Relaxed crystal structures

NiMnSc2O6 (P21/c), relaxed in r2SCAN+U:
{"group": "P2_1/c", "cell": {"a": 4.997, "b": 5.346, "c": 8.85, "beta": 123.5}, "sites": [["Ni", "2a", 0, 0, 0], ["Mn", "2d", 0.5, 0, 0.5], ["Sc", "4e", 0.2184, 0.0749, 0.7458], ["O", "4e", 0.1305, 0.1824, 0.4359], ["O", "4e", 0.2486, 0.7024, 0.4241], ["O", "4e", 0.3997, 0.0597, 0.2608]]}

BaEr2NiO5 (Immm), relaxed in r2SCAN+U:
{"group": "Immm", "cell": {"a": 3.748, "b": 5.708, "c": 11.239}, "sites": [["Ba", "2a", 0, 0, 0], ["Er", "4j", 0.5, 0, 0.297], ["Ni", "2c", 0.5, 0.5, 0], ["O", "2d", 0.5, 0, 0.5], ["O", "8l", 0, 0.2395, 0.3491]]}

Sr2NiWO6 (I4/m), relaxed in r2SCAN+U:
{"group": "I4/m", "cell": {"a": 5.555, "c": 7.967}, "sites": [["Sr", "4d", 0, 0.5, 0.25], ["Ni", "2a", 0, 0, 0], ["W", "2b", 0, 0, 0.5], ["O", "4e", 0, 0, 0.2591], ["O", "8h", 0.2221, 0.2961, 0]]}

BaTb2NiO5 (Immm), relaxed in r2SCAN+U:
{"group": "Immm", "cell": {"a": 3.775, "b": 5.781, "c": 11.395}, "sites": [["Ba", "2a", 0, 0, 0], ["Tb", "4j", 0.5, 0, 0.2971], ["Ni", "2c", 0.5, 0.5, 0], ["O", "2d", 0.5, 0, 0.5], ["O", "8l", 0, 0.2401, 0.3512]]}

Nd2NiMnO6 (P21/c), relaxed in r2SCAN+U:
{"group": "P2_1/c", "cell": {"a": 5.414, "b": 5.501, "c": 9.401, "beta": 125.2}, "sites": [["Nd", "4e", 0.2391, 0.0468, 0.7495], ["Ni", "2a", 0, 0, 0], ["Mn", "2d", 0.5, 0, 0.5], ["O", "4e", 0.1792, 0.2036, 0.4586], ["O", "4e", 0.255, 0.7201, 0.457], ["O", "4e", 0.3373, 0.0168, 0.2586]]}
